Relaxed surfaces of Cd2NiTeO6 (P21/c)

Miller indices refer to the conventional cell with roughly a = 5.4 Å, b = 5.6 Å, c = 9.5 Å, beta = 124.5°. A slab's termination, or an adsorbate's site, needn't be the most stable one. Unless it was free, the lattice is the bulk crystal's, which may come from another functional.

A (010) slab (12 Cd, 6 Ni, 36 O and 6 Te atoms), relaxed in r2SCAN+rVV10 with the first 24 atoms held:
60
Lattice="5.3605 0 0 -0.0473 7.6906 0 0 0 31.1932" pbc="T T F"
O 4.194 7.292 12.563
O 4.327 4.304 12.653
O 1.67 0.458 13.077
O 1.537 3.446 13.168
O 4.782 2.001 14.002
Cd 2.713 5.746 13.977
Ni 0 0 14.231
Te -0.024 3.845 14.231
Cd 2.6 1.945 14.484
O 0.531 5.69 14.46
O 3.776 4.244 15.294
O 3.643 7.232 15.385
O 0.987 3.387 15.809
O 1.119 0.399 15.899
O 3.235 1.845 16.733
Cd 5.257 5.79 16.709
Te 2.68 0 16.962
Ni 2.657 3.845 16.962
Cd 0.056 1.9 17.216
O 2.078 5.846 17.191
O 4.194 7.292 18.026
O 4.327 4.304 18.116
O 1.67 0.458 18.54
O 1.537 3.446 18.631
O 4.229 4.469 7.312
O 1.527 3.494 7.763
Cd 2.647 5.487 8.41
O 4.737 1.943 8.634
Te 5.297 3.848 8.692
Ni 5.272 0.051 9.05
O 0.56 5.843 8.983
Cd 2.597 2.139 9.083
O 3.53 7.24 9.821
O 3.814 4.266 9.93
O 1.186 0.574 10.382
O 0.962 3.507 10.374
Cd 5.26 5.715 11.224
O 3.255 1.859 11.325
Te 2.688 0.021 11.5
Ni 2.65 3.875 11.517
Cd 0.064 1.994 11.745
O 2.063 5.882 11.727
Cd 2.721 5.839 19.449
O 4.767 2.037 19.466
Ni 5.354 0.029 19.677
Te -0.016 3.866 19.693
O 0.551 5.704 19.868
Cd 2.604 1.87 19.969
O 3.843 4.42 20.811
O 3.618 7.353 20.819
O 1.157 0.421 21.263
O 0.874 3.394 21.372
Ni 2.568 3.896 22.143
Cd 5.254 5.984 22.111
O 3.264 1.998 22.211
Te 2.64 0.003 22.502
O 2.033 5.788 22.559
Cd -0.01 1.642 22.784
O 4.184 7.339 23.43
O 1.573 0.624 23.882
